Relaxed point defects in Li3TeSe3Cl (R3m)

Each is one defect in a periodic cell, named by the atoms that it adds and removes. Nearby atoms may have rearranged, and its site needn't be the most stable one. Unless it was free, the lattice is the bulk crystal's, which may come from another functional.

Se in place of one Li atom (Cl6Li17Se19Te6, charge -3), loosely relaxed in r2SCAN+rVV10:
48
Lattice="0 -9.0433 -3.8062 0 0 11.4185 -11.7476 -2.2608 -3.8062" pbc="T T T"
Cl -7.933 -9.053 -3.895
Te -4.047 -7.095 -3.87
Li -9.95 -10.159 -3.669
Li -7.949 -6.794 -3.503
Se -1.987 -3.474 -1.396
Se -9.759 -3.167 -1.432
Se -5.968 -10.131 -1.284
Se -0.087 -6.835 -1.222
Se -5.924 -3.468 -1.221
Se -9.776 -9.882 -1.12
Se -8.145 -6.717 -0.891
Li -11.725 -4.459 -0.352
Cl -4.014 -6.768 -0.171
Te -0.096 -4.534 -0.165
Li -2.048 -1.296 -0.072
Li -5.997 -1.232 -0.095
Li -3.948 -4.477 0.005
Te -8.053 -4.36 -0.016
Li -6.036 -7.865 0.051
Li -2.011 -7.877 0.1
Li -10.14 -7.776 0.419
Se -10.686 -4.274 1.854
Se -2.1 -1.024 2.542
Se -5.76 -8.058 2.581
Se -2.048 -7.783 2.638
Se -3.885 -4.468 2.639
Se -9.837 -7.832 3.006
Cl -0.172 -4.436 3.205
Cl -7.509 -4.531 3.622
Te -7.655 -9.284 3.716
Li -3.811 -9.245 3.727
Li -7.939 -2.263 3.74
Te -4.02 -2.195 3.694
Li -5.681 -5.854 3.919
Li -9.577 -5.488 3.904
Li -1.947 -5.64 3.982
Te -0.028 -8.285 4.097
Se -4.023 -9.306 6.304
Se -7.699 -2.447 6.286
Se -6.006 -5.899 6.487
Se -9.761 -5.709 6.463
Se -2.186 -5.689 6.545
Se -0.148 -3.734 6.744
Cl -3.841 -2.428 7.304
Li -9.751 -3.394 7.453
Li -0.135 -6.821 7.587
Li -5.767 -3.553 7.603
Cl -0.073 -0.095 11.267

Se in place of one Li atom (Cl6Li17Se19Te6, charge +2, atomic moments summing to 0.7 μB), loosely relaxed in r2SCAN+rVV10:
48
Lattice="0 -9.0433 -3.8062 0 0 11.4185 -11.7476 -2.2608 -3.8062" pbc="T T T"
Li -9.9 -10.212 -3.969
Li -5.942 -10.151 -3.86
Cl -7.949 -9.024 -3.916
Te -11.692 -6.739 -3.862
Li -7.909 -6.722 -3.921
Te -4.152 -6.602 -3.736
Se -7.806 -6.757 -1.354
Se -9.927 -10.44 -1.308
Se -5.915 -10.158 -1.277
Se -9.839 -3.456 -1.29
Se -5.954 -3.369 -1.25
Se -0.125 -6.686 -1.229
Se -1.982 -3.307 -1.052
Li -9.654 -8.054 -0.175
Te -7.877 -4.55 -0.157
Cl -11.667 -6.926 -0.054
Cl -3.955 -6.766 -0.101
Li -5.937 -7.92 -0.046
Li -1.991 -7.893 0.031
Li -4.074 -4.505 -0.001
Li -1.992 -0.924 0.104
Se -9.653 -8.028 2.428
Se -5.815 -7.962 2.52
Se -2.026 -7.93 2.642
Se -3.917 -4.451 2.564
Se -2.01 -1.105 2.652
Li -0.055 -2.43 3.477
Te -7.737 -9.092 3.642
Cl -11.691 -11.29 3.653
Li -9.62 -5.827 3.662
Li -5.819 -5.712 3.706
Li -1.976 -5.565 3.665
Cl -7.782 -4.548 3.689
Te -4.009 -2.214 3.689
Li -11.495 -9.063 3.82
Te -0.126 -9.012 3.782
Li -7.835 -2.264 3.785
Li -3.983 -9.025 3.872
Se -9.877 -5.597 6.268
Se -5.891 -5.509 6.34
Se -7.722 -2.283 6.344
Se -0.006 -2.337 6.335
Se -3.901 -8.77 6.501
Se -1.943 -5.672 6.454
Li -9.683 -3.376 7.569
Li -5.768 -3.265 7.61
Se -0.795 -4.061 7.76
Cl -3.757 -2.212 7.884

Se in place of one Li atom (Cl6Li17Se19Te6, charge -2, atomic moments summing to 0.6 μB), loosely relaxed in r2SCAN+rVV10:
48
Lattice="0 -9.0433 -3.8062 0 0 11.4185 -11.7476 -2.2608 -3.8062" pbc="T T T"
Cl -7.923 -9.091 -4.004
Te -4.022 -7.043 -3.904
Li -9.917 -10.204 -3.778
Li -7.93 -6.83 -3.702
Se -1.991 -3.391 -1.448
Se -9.885 -3.361 -1.344
Se -5.839 -10.162 -1.158
Se -9.63 -10.063 -1.236
Se -0.056 -6.753 -1.234
Se -6.026 -3.406 -1.193
Se -7.88 -6.773 -1.112
Cl -11.666 -6.91 -0.5
Te -8.015 -4.481 -0.071
Te -0.171 -4.47 -0.148
Li -2.081 -1.22 -0.086
Li -5.857 -7.89 0.001
Cl -3.885 -6.718 0.013
Li -3.931 -4.409 -0.019
Te -11.562 -10.906 0.142
Li -9.749 -7.939 0.126
Li -1.909 -7.905 0.099
Li -5.97 -1.204 0.089
Se -10.943 -4.466 2.237
Se -1.981 -1.043 2.526
Se -5.82 -8.007 2.588
Se -3.801 -4.461 2.646
Se -9.707 -7.922 2.717
Se -1.88 -7.933 2.704
Cl -7.681 -4.562 3.642
Te -7.75 -9.154 3.727
Li -0.097 -2.393 3.666
Li -3.836 -9.21 3.824
Li -7.767 -2.274 3.772
Te -3.809 -2.22 3.775
Li -5.709 -5.729 3.877
Li -9.644 -5.722 3.966
Li -1.877 -5.632 4.028
Se -1.418 -2.871 6.094
Se -7.917 -2.321 6.334
Se -4.097 -9.279 6.358
Se -5.983 -5.873 6.413
Se -9.841 -5.641 6.485
Se -2.166 -5.358 6.577
Cl -0.169 -8.951 7.457
Li -9.93 -3.328 7.529
Li -0.17 -6.61 7.585
Li -6.082 -3.636 7.63
Cl -4.263 -2.37 7.558

Li in place of one Cl atom (Cl5Li19Se18Te6, charge +2), loosely relaxed in r2SCAN+rVV10:
48
Lattice="0 -9.0433 -3.8062 0 0 11.4185 -11.7476 -2.2608 -3.8062" pbc="T T T"
Li -9.786 -10.219 -3.952
Cl -7.806 -9.085 -4.042
Li -7.813 -6.812 -3.991
Te -11.703 -6.755 -3.834
Te -3.997 -6.7 -3.753
Se -9.832 -3.384 -1.453
Se -9.657 -10.251 -1.364
Se -7.836 -6.766 -1.392
Se -5.886 -3.454 -1.382
Se -1.896 -3.33 -1.133
Se -0.165 -6.825 -0.97
Te -7.881 -4.519 -0.308
Li -5.877 -1.218 -0.17
Li -9.673 -7.991 -0.077
Li -5.949 -7.947 -0.083
Cl -11.612 -6.766 -0.095
Li -11.659 -4.495 -0.051
Li -3.947 -4.532 -0.063
Cl -3.974 -6.793 0.096
Li -2.018 -7.89 0.424
Li -2.561 -1.537 0.532
Se -5.746 -1.115 2.431
Se -9.841 -8.217 2.521
Se -5.939 -8.046 2.51
Se -11.669 -4.573 2.519
Se -3.785 -4.428 2.569
Se -1.924 -1.007 2.859
Se -1.781 -7.923 3.036
Li -9.636 -5.82 3.44
Te -7.827 -9.245 3.638
Li -5.746 -5.747 3.628
Cl -7.732 -4.611 3.61
Li -7.661 -2.313 3.598
Te -11.405 -2.408 3.714
Te -3.946 -2.224 3.758
Li -4.014 -9.059 3.852
Li -1.891 -5.441 3.906
Li -11.607 -8.208 4.338
Li -1.699 -7.908 5.633
Se -9.852 -5.834 6.163
Se -7.776 -2.375 6.19
Se -5.777 -5.703 6.28
Se -3.779 -8.983 6.544
Se -1.938 -5.612 6.608
Li -9.387 -3.751 7.513
Li -5.839 -3.434 7.45
Cl -3.882 -2.26 7.514
Li -1.87 -3.249 7.698

Li in place of one Cl atom (Cl5Li19Se18Te6, charge +1, atomic moments summing to 0.6 μB), loosely relaxed in r2SCAN+rVV10:
48
Lattice="0 -9.0433 -3.8062 0 0 11.4185 -11.7476 -2.2608 -3.8062" pbc="T T T"
Cl -7.804 -9.131 -4.034
Li -7.824 -6.859 -3.979
Li -9.79 -10.216 -3.886
Te -11.696 -6.715 -3.857
Li -9.317 -3.735 -3.834
Te -4.321 -6.896 -3.634
Se -7.835 -6.802 -1.376
Se -5.873 -3.483 -1.394
Se -9.817 -3.376 -1.389
Se -9.665 -10.256 -1.314
Se -1.894 -3.266 -1.135
Se -0.128 -6.791 -0.985
Cl -11.534 -6.728 -0.337
Te -7.854 -4.552 -0.308
Li -5.869 -7.937 -0.176
Li -5.855 -1.241 -0.179
Li -9.674 -8.004 -0.01
Cl -3.924 -6.749 0.035
Li -11.65 -4.499 0.04
Li -3.912 -4.485 -0.039
Li -1.986 -7.857 0.422
Li -2.486 -1.421 0.495
Se -5.884 -8.01 2.429
Se -5.754 -1.166 2.436
Se -9.832 -8.2 2.572
Se -3.736 -4.462 2.587
Se -1.913 -1.003 2.882
Se -1.785 -7.875 3.034
Li -9.701 -5.808 3.53
Cl -7.759 -4.623 3.498
Te -7.753 -9.191 3.601
Li -5.746 -5.732 3.646
Li -7.684 -2.337 3.626
Te -11.46 -2.391 3.739
Li -3.995 -9.05 3.817
Te -3.927 -2.258 3.754
Li -1.78 -5.355 4.032
Li -11.691 -8.343 4.251
Li -1.86 -7.777 5.611
Se -9.81 -5.782 6.191
Se -5.905 -5.74 6.246
Se -7.756 -2.356 6.208
Se 0 -2.324 6.41
Se -3.822 -9.038 6.488
Se -1.791 -5.563 6.547
Li -5.812 -3.491 7.419
Cl -3.908 -2.249 7.481
Li -1.954 -3.378 7.69

Li in place of one Se atom (Cl6Li19Se17Te6, charge +1), relaxed in r2SCAN+rVV10:
48
Lattice="0 -9.0433 -3.8062 0 0 11.4185 -11.7476 -2.2608 -3.8062" pbc="T T T"
Li -9.929 -10.108 -3.952
Cl -7.946 -8.952 -3.809
Li -7.917 -6.661 -3.819
Li -5.981 -10.044 -3.655
Se -0.101 -6.785 -1.384
Se -9.826 -10.351 -1.345
Se -9.903 -3.378 -1.337
Se -7.775 -6.66 -1.219
Se -5.934 -10.072 -1.083
Se -6.016 -3.238 -1.043
Te -0.127 -4.409 -0.453
Li -9.731 -8.006 -0.219
Cl -11.716 -6.875 -0.091
Cl -3.893 -6.667 -0.088
Te -8.023 -4.44 -0.085
Li -11.716 -4.599 -0.009
Li -1.892 -7.781 0.109
Li -5.898 -7.792 0.174
Li -4.326 -4.504 0.262
Li -2.047 -0.824 0.317
Se -9.674 -8.046 2.438
Se -2.016 -8.066 2.684
Se -3.853 -4.456 2.707
Se -5.744 -8.062 2.751
Se -1.97 -1.076 2.792
Cl -7.705 -4.558 3.513
Li -9.652 -5.758 3.641
Li -11.646 -9.16 3.7
Te -7.819 -9.113 3.732
Te -11.725 -2.34 3.705
Li -1.917 -5.767 3.846
Te -3.993 -2.184 3.76
Li -5.791 -5.739 3.873
Li -7.881 -2.304 3.881
Li -3.847 -9.17 4.076
Se -9.753 -5.683 6.166
Li -2.539 -3.081 6.186
Se -0.059 -2.4 6.444
Se -1.934 -5.587 6.484
Se -5.82 -5.515 6.464
Se -7.678 -2.338 6.471
Se -3.969 -8.936 6.626
Li -9.744 -3.519 7.499
Te -3.938 -6.644 7.64
Li -5.773 -3.365 7.845
Cl -3.519 -2.496 8.154
Li -1.3 -3.754 8.457
Cl -0.023 -0.154 11.081

Li in place of one Se atom (Cl6Li19Se17Te6, charge +2, atomic moments summing to 0.6 μB), loosely relaxed in r2SCAN+rVV10:
48
Lattice="0 -9.0433 -3.8062 0 0 11.4185 -11.7476 -2.2608 -3.8062" pbc="T T T"
Li -9.902 -10.216 -4.032
Cl -8.02 -8.891 -4.019
Li -7.775 -6.602 -3.907
Te -11.287 -6.926 -3.704
Li -6.07 -10.005 -3.649
Se -9.831 -10.381 -1.419
Se -7.795 -6.694 -1.307
Se -0.182 -6.606 -1.307
Se -9.975 -3.487 -1.34
Se -5.969 -10.064 -1.084
Se -6.106 -3.238 -0.997
Li -9.709 -8.058 -0.24
Cl -11.721 -6.943 -0.211
Cl -3.908 -6.643 -0.195
Te -8.079 -4.523 -0.073
Li -5.888 -7.785 0.12
Li -1.977 -7.824 0.147
Li -4.38 -4.504 0.269
Li -2.081 -0.756 0.308
Se -9.634 -8.052 2.378
Se -2.024 -8.097 2.703
Se -5.693 -8.035 2.703
Se -3.881 -4.445 2.707
Se -1.981 -1.087 2.78
Li -9.68 -5.802 3.524
Cl -7.801 -4.558 3.641
Li -11.571 -9.107 3.651
Te -7.766 -9.071 3.705
Te -11.706 -2.356 3.678
Li -5.829 -5.713 3.828
Li -0.038 -2.409 3.825
Te -4.026 -2.171 3.761
Li -1.953 -5.78 3.872
Li -7.893 -2.279 3.883
Li -3.84 -9.207 4.095
Se -9.863 -5.608 6.186
Li -2.632 -3.092 6.249
Se -5.748 -5.401 6.413
Se -1.895 -5.579 6.497
Se -0.103 -2.437 6.451
Se -7.62 -2.312 6.476
Se -4.027 -8.903 6.626
Li -9.726 -3.375 7.525
Te -3.944 -6.606 7.629
Li -5.742 -3.341 7.915
Cl -3.434 -2.555 8.307
Li -1.24 -3.832 8.416
Cl -0.034 -0.064 11.1

Li in place of one Te atom (Cl6Li19Se18Te5, charge -3), loosely relaxed in r2SCAN+rVV10:
48
Lattice="0 -9.0433 -3.8062 0 0 11.4185 -11.7476 -2.2608 -3.8062" pbc="T T T"
Cl -7.729 -8.974 -4.381
Li -5.884 -10.151 -3.777
Li -9.828 -3.38 -3.782
Li -9.659 -10.074 -3.711
Li -7.802 -6.818 -3.677
Se -9.505 -9.984 -1.283
Se -0.026 -6.837 -1.267
Se -5.903 -3.399 -1.167
Se -9.854 -3.308 -1.188
Se -8.04 -6.81 -1.092
Se -1.972 -3.469 -1.123
Li -11.674 -11.206 -0.932
Cl -4.14 -6.802 -0.514
Te -0.005 -4.644 -0.06
Te -7.916 -4.486 -0.078
Li -9.991 -8.015 0.042
Li -6.032 -7.996 -0.012
Li -1.895 -1.136 -0.003
Li -2.141 -7.847 0.108
Li -3.967 -4.608 0.089
Se -2.119 -7.765 2.534
Se -5.766 -8.051 2.556
Se -9.774 -7.74 2.602
Se -6.045 -1.236 2.602
Se -1.936 -1.062 2.578
Se -11.677 -4.635 2.677
Se -3.786 -4.568 2.655
Cl -0.033 -4.441 3.337
Cl -11.734 -11.222 3.404
Te -7.845 -9.06 3.578
Te -3.928 -2.224 3.632
Li -11.713 -8.936 3.747
Cl -7.697 -4.645 3.716
Li -3.72 -9.068 3.762
Li -5.713 -5.789 3.814
Li -1.831 -5.748 3.817
Li -8.018 -2.36 3.79
Li -9.818 -5.522 3.902
Li -0.04 -2.267 4.05
Se -3.871 -9.06 6.388
Se -5.827 -5.703 6.425
Se -1.928 -5.488 6.414
Se -7.844 -2.334 6.368
Se -9.797 -5.706 6.516
Te -3.804 -6.787 7.481
Cl -3.952 -2.314 7.548
Li -5.916 -3.438 7.657
Li -1.837 -3.221 7.669

Li in place of one Te atom (Cl6Li19Se18Te5, charge -2, atomic moments summing to 0.6 μB), loosely relaxed in r2SCAN+rVV10:
48
Lattice="0 -9.0433 -3.8062 0 0 11.4185 -11.7476 -2.2608 -3.8062" pbc="T T T"
Cl -7.827 -9.017 -4.14
Te -11.689 -6.86 -3.892
Li -5.869 -10.128 -3.784
Li -7.747 -6.764 -3.817
Li -9.769 -10.233 -3.711
Se -9.846 -3.394 -1.337
Se -9.863 -10.525 -1.248
Se -6.005 -10.194 -1.221
Se -0.063 -6.855 -1.182
Se -7.94 -6.825 -1.23
Se -1.939 -3.46 -1.128
Se -5.931 -3.421 -1.13
Cl -4.207 -6.74 -0.599
Cl -11.645 -6.755 -0.291
Li -9.894 -8.242 -0.103
Te -7.964 -4.554 -0.133
Li -6.002 -7.966 0.059
Li -2.24 -7.766 0.065
Li -3.949 -4.596 0.139
Li -1.909 -1.163 0.087
Se -9.792 -7.94 2.482
Se -2.533 -7.496 2.497
Se -5.77 -8.1 2.636
Se -11.505 -4.229 2.621
Se -3.736 -4.502 2.722
Se -1.988 -1.016 2.668
Li -0.505 -8.69 2.957
Te -7.874 -9.112 3.618
Li -9.765 -5.609 3.667
Cl -7.641 -4.715 3.672
Te -3.98 -2.161 3.713
Li -11.676 -9.034 3.824
Li -5.627 -5.818 3.803
Li -7.942 -2.425 3.751
Li -3.795 -9.034 3.897
Li -1.824 -5.634 3.891
Li -0.008 -2.222 3.963
Se -9.771 -5.757 6.326
Se -5.726 -5.623 6.406
Se -1.807 -5.503 6.433
Se -7.775 -2.351 6.359
Se -3.817 -8.978 6.472
Cl -11.727 -2.258 7.284
Te -3.734 -6.688 7.526
Li -9.787 -3.453 7.472
Cl -3.809 -2.286 7.609
Li -5.819 -3.38 7.677
Li -1.648 -3.124 7.676

Te in place of one Cl atom (Cl5Li18Se18Te7, charge +1), relaxed in r2SCAN+rVV10:
48
Lattice="0 -9.0433 -3.8062 0 0 11.4185 -11.7476 -2.2608 -3.8062" pbc="T T T"
Se -11.665 -8.842 -4.845
Li -6.043 -10.18 -4.061
Li -7.848 -6.64 -3.852
Cl -7.87 -8.93 -3.728
Li -9.814 -10.114 -3.642
Li -9.626 -3.499 -3.486
Se -1.989 -3.522 -1.512
Se -5.757 -3.397 -1.358
Se -7.811 -6.712 -1.25
Se -9.763 -10.207 -1.092
Se -9.581 -3.351 -0.986
Li -2.828 -1.548 -0.324
Cl -11.685 -6.859 -0.227
Li -3.865 -4.596 -0.228
Li -5.923 -7.969 -0.133
Te -0.026 -4.225 -0.103
Cl -3.949 -6.833 -0.037
Te -7.564 -4.534 -0.035
Li -9.692 -7.929 0.102
Li -1.838 -7.574 0.19
Li -11.342 -4.689 0.198
Te -0.713 -0.468 0.852
Se -5.984 -7.93 2.437
Se -3.714 -4.434 2.393
Se -5.676 -1.132 2.385
Se -9.884 -7.963 2.7
Se -1.894 -7.977 2.681
Se -11.677 -4.556 2.699
Se -1.536 -0.946 3.215
Li -3.987 -9.057 3.574
Li -5.768 -5.654 3.634
Cl -7.734 -4.474 3.607
Te -3.869 -2.288 3.629
Te -7.844 -9.005 3.736
Li -9.691 -5.659 3.815
Li -1.914 -5.692 3.774
Te -11.697 -2.307 3.809
Li -7.722 -2.204 3.849
Se -4.225 -8.979 6.102
Se -5.889 -5.61 6.226
Se -1.986 -5.797 6.32
Se -9.791 -5.457 6.369
Se -7.977 -2.221 6.456
Cl -3.956 -2.287 7.28
Te -4.025 -6.826 7.367
Li -2.001 -3.461 7.369
Li -5.942 -3.394 7.484
Li -0.151 -6.572 7.892

Te in place of one Cl atom (Cl5Li18Se18Te7, charge -1), loosely relaxed in r2SCAN+rVV10:
48
Lattice="0 -9.0433 -3.8062 0 0 11.4185 -11.7476 -2.2608 -3.8062" pbc="T T T"
Te -11.735 -11.27 -6.705
Se -11.736 -8.799 -5.004
Li -9.841 -10.196 -3.983
Cl -7.841 -9.038 -4.028
Li -7.873 -6.749 -3.854
Te -11.716 -6.361 -3.843
Li -9.476 -3.511 -3.681
Se -9.843 -10.211 -1.319
Se -7.689 -6.868 -1.281
Se -1.931 -3.219 -1.336
Se -9.562 -3.511 -1.161
Se -5.71 -3.451 -1.224
Li -1.865 -7.974 -0.183
Cl -11.741 -6.827 -0.154
Cl -3.876 -6.842 -0.22
Li -11.722 -4.513 -0.216
Li -5.816 -8.061 -0.052
Li -9.726 -7.928 -0.137
Li -3.736 -4.546 -0.081
Te -7.525 -4.701 0.01
Li -5.888 -1.186 -0.005
Li -2.279 -1.199 0.095
Se -1.956 -7.953 2.479
Se -9.799 -7.937 2.468
Se -3.987 -4.668 2.497
Se -5.934 -7.912 2.554
Se -5.971 -1.272 2.575
Se -2.121 -1.28 2.603
Cl -7.868 -4.53 3.647
Te -7.885 -9.026 3.686
Li -9.845 -5.672 3.709
Li -1.985 -5.697 3.683
Li -3.929 -8.96 3.763
Li -5.901 -5.692 3.78
Te -4.145 -2.512 3.804
Li -7.941 -2.253 3.777
Se -2.016 -5.635 6.291
Se -9.735 -5.523 6.277
Se -0.013 -2.251 6.268
Se -3.989 -8.962 6.352
Se -5.889 -5.6 6.373
Se -7.818 -2.22 6.359
Cl -3.923 -2.195 7.444
Te -0.03 -0.027 7.445
Te -3.943 -6.727 7.487
Li -1.954 -3.363 7.51
Li -5.889 -3.358 7.637
Li -0.037 -6.406 7.712

Te in place of one Cl atom (Cl5Li18Se18Te7, charge -3), loosely relaxed in r2SCAN+rVV10:
48
Lattice="0 -9.0433 -3.8062 0 0 11.4185 -11.7476 -2.2608 -3.8062" pbc="T T T"
Cl -7.945 -9.066 -4.109
Li -9.924 -10.199 -3.876
Li -7.826 -6.79 -3.903
Te -11.681 -6.182 -3.774
Li -9.559 -3.453 -3.566
Te -0.056 -8.905 -2.765
Se -9.705 -10.137 -1.269
Se -7.713 -6.955 -1.313
Se -5.777 -3.431 -1.202
Se -1.973 -3.015 -1.143
Se -0.012 -6.392 -1.038
Se -9.618 -3.567 -1.025
Cl -11.602 -6.897 -0.604
Cl -3.854 -6.815 -0.396
Te -11.65 -11.232 -0.122
Li -5.744 -8.057 -0.117
Li -3.746 -4.538 -0.092
Li -9.693 -7.96 -0.005
Li -1.87 -7.937 -0.013
Te -7.539 -4.8 -0.023
Li -11.746 -4.69 0.098
Li -6.065 -1.244 0.136
Li -2.474 -1.018 0.307
Se -5.816 -7.922 2.491
Se -3.919 -4.74 2.5
Se -9.803 -8.015 2.594
Se -1.924 -7.899 2.641
Se -5.956 -1.331 2.694
Se -2.081 -1.308 2.789
Cl -7.98 -4.549 3.416
Te -7.747 -9.031 3.636
Li -9.932 -5.711 3.728
Li -5.97 -5.675 3.739
Li -3.881 -9.029 3.916
Li -1.846 -5.655 3.875
Te -4.112 -2.632 3.851
Li -7.938 -2.314 3.864
Se -1.353 -4.968 6.232
Se -6.004 -5.626 6.252
Se -9.696 -5.431 6.273
Se -4.286 -9.305 6.365
Se -7.834 -2.29 6.442
Se -0.235 -2.45 6.516
Te -3.733 -6.789 6.657
Cl -4.05 -2.234 7.249
Li -5.886 -3.517 7.633
Li -2.152 -3.317 7.823
Li -0.072 -6.264 7.884

Te in place of one Cl atom (Cl5Li18Se18Te7, charge -2, atomic moments summing to 0.6 μB), loosely relaxed in r2SCAN+rVV10:
48
Lattice="0 -9.0433 -3.8062 0 0 11.4185 -11.7476 -2.2608 -3.8062" pbc="T T T"
Se -11.743 -8.685 -4.878
Cl -7.858 -9.056 -4.075
Li -9.869 -10.174 -3.907
Li -7.872 -6.767 -3.904
Te -11.716 -6.222 -3.774
Li -9.531 -3.465 -3.57
Te -0.018 -8.906 -2.784
Se -9.761 -10.209 -1.275
Se -7.697 -6.919 -1.326
Se -5.744 -3.471 -1.244
Se -1.984 -3.101 -1.208
Se -9.585 -3.533 -1.045
Cl -11.627 -6.872 -0.415
Cl -3.848 -6.843 -0.252
Li -5.762 -8.088 -0.159
Li -9.676 -7.974 -0.062
Li -3.751 -4.553 -0.063
Li -1.831 -7.946 -0.042
Te -7.522 -4.773 -0.014
Li -11.717 -4.602 0.018
Li -5.932 -1.222 0.006
Li -2.346 -1.093 0.239
Se -9.816 -7.94 2.527
Se -5.885 -7.939 2.46
Se -3.898 -4.719 2.526
Se -1.916 -7.931 2.616
Se -5.936 -1.346 2.588
Se -2.078 -1.281 2.741
Cl -7.913 -4.572 3.527
Te -7.825 -9.022 3.613
Li -9.899 -5.688 3.744
Li -5.915 -5.706 3.703
Te -11.698 -2.283 3.68
Li -3.918 -8.975 3.817
Li -1.854 -5.669 3.84
Te -4.109 -2.581 3.837
Li -7.906 -2.309 3.806
Se -5.964 -5.624 6.27
Se -9.737 -5.436 6.295
Se -1.824 -5.316 6.344
Se -4.079 -9.077 6.358
Se -0.163 -2.401 6.429
Se -7.879 -2.256 6.388
Te -3.978 -6.749 7.348
Cl -4.05 -2.189 7.383
Li -5.942 -3.44 7.607
Li -2.089 -3.29 7.709
Li -0.065 -6.289 7.82

Te in place of one Li atom (Cl6Li17Se18Te7, charge +3), loosely relaxed in r2SCAN+rVV10:
48
Lattice="0 -9.0433 -3.8062 0 0 11.4185 -11.7476 -2.2608 -3.8062" pbc="T T T"
Li -9.731 -10.21 -4.082
Cl -7.833 -8.968 -4.083
Li -5.92 -10.171 -3.839
Li -7.875 -6.721 -3.775
Te -4.194 -6.439 -3.695
Li -9.861 -3.221 -3.714
Se -9.671 -10.294 -1.473
Se -2.053 -3.192 -1.534
Se -5.741 -10.14 -1.271
Se -0.002 -6.675 -1.33
Se -7.785 -6.859 -1.246
Se -9.951 -3.566 -1.161
Se -6.126 -3.459 -1.102
Te -0.063 -4.443 -0.287
Li -9.665 -8.089 -0.088
Cl -3.71 -6.83 -0.148
Li -1.786 -8.049 0.015
Li -5.753 -7.905 -0.043
Te -8.011 -4.691 -0.001
Li -4.174 -4.613 -0.042
Li -2.005 -0.793 0.154
Se -9.641 -7.882 2.479
Se -5.787 -7.921 2.508
Se -3.913 -4.556 2.484
Se -1.834 -1.3 2.626
Se -1.831 -8.52 2.709
Se -11.295 -4.846 2.667
Li -2.009 -5.944 3.396
Cl -0.017 -4.918 3.522
Te -7.734 -9.064 3.616
Te -3.887 -2.327 3.633
Li -11.583 -8.892 3.742
Li -5.878 -5.653 3.679
Cl -7.824 -4.466 3.657
Li -0.021 -2.661 3.689
Te -11.356 -2.344 3.721
Li -7.666 -2.191 3.736
Li -4.063 -8.797 4.089
Li -9.431 -5.981 4.065
Se -5.952 -5.446 6.335
Se -7.94 -2.228 6.272
Se -9.826 -5.508 6.483
Se -2.017 -5.443 6.461
Se -3.91 -8.631 6.628
Te -1.985 -2.971 7.244
Cl -0.05 -8.86 7.257
Li -6.351 -3.41 7.791
Cl -4.526 -2.002 8.091

Te in place of one Li atom (Cl6Li17Se18Te7, charge +2, atomic moments summing to 0.6 μB), loosely relaxed in r2SCAN+rVV10:
48
Lattice="0 -9.0433 -3.8062 0 0 11.4185 -11.7476 -2.2608 -3.8062" pbc="T T T"
Li -9.802 -10.153 -4.018
Cl -7.858 -8.968 -4.007
Li -5.914 -10.144 -3.835
Li -7.919 -6.705 -3.76
Te -4.087 -6.496 -3.712
Se -9.683 -10.247 -1.397
Se -2.009 -3.28 -1.36
Se -5.798 -10.1 -1.283
Se -9.887 -3.444 -1.272
Se -7.832 -6.797 -1.196
Se -0.071 -6.702 -1.248
Se -6.065 -3.425 -1.115
Te -0.108 -4.444 -0.151
Li -4.003 -4.525 -0.091
Li -9.692 -8.054 -0.003
Li -5.818 -7.884 0.008
Cl -3.784 -6.809 -0.024
Te -8.006 -4.576 -0.032
Li -1.921 -1.011 0.042
Li -1.847 -8.01 0.066
Se -11.211 -4.768 2.363
Se -3.918 -4.502 2.495
Se -5.796 -7.961 2.577
Se -9.649 -7.923 2.561
Se -1.895 -1.2 2.604
Se -1.817 -8.529 2.756
Li 0.001 -2.556 3.501
Li -2.046 -5.881 3.578
Cl -0.03 -4.83 3.601
Te -7.746 -9.114 3.672
Li -5.858 -5.662 3.708
Cl -7.819 -4.495 3.689
Te -11.342 -2.475 3.698
Te -3.919 -2.266 3.654
Li -7.677 -2.213 3.724
Li -11.631 -8.88 3.839
Li -9.555 -5.918 4.015
Li -4.051 -8.918 4.12
Se -7.899 -2.25 6.27
Se -5.922 -5.54 6.371
Se -1.989 -5.515 6.371
Se -9.873 -5.552 6.453
Se -3.863 -8.725 6.647
Te -1.969 -2.922 6.82
Cl -0.043 -8.847 7.239
Li -9.866 -3.255 7.579
Li -6.318 -3.47 7.772
Cl -4.429 -2.154 7.961
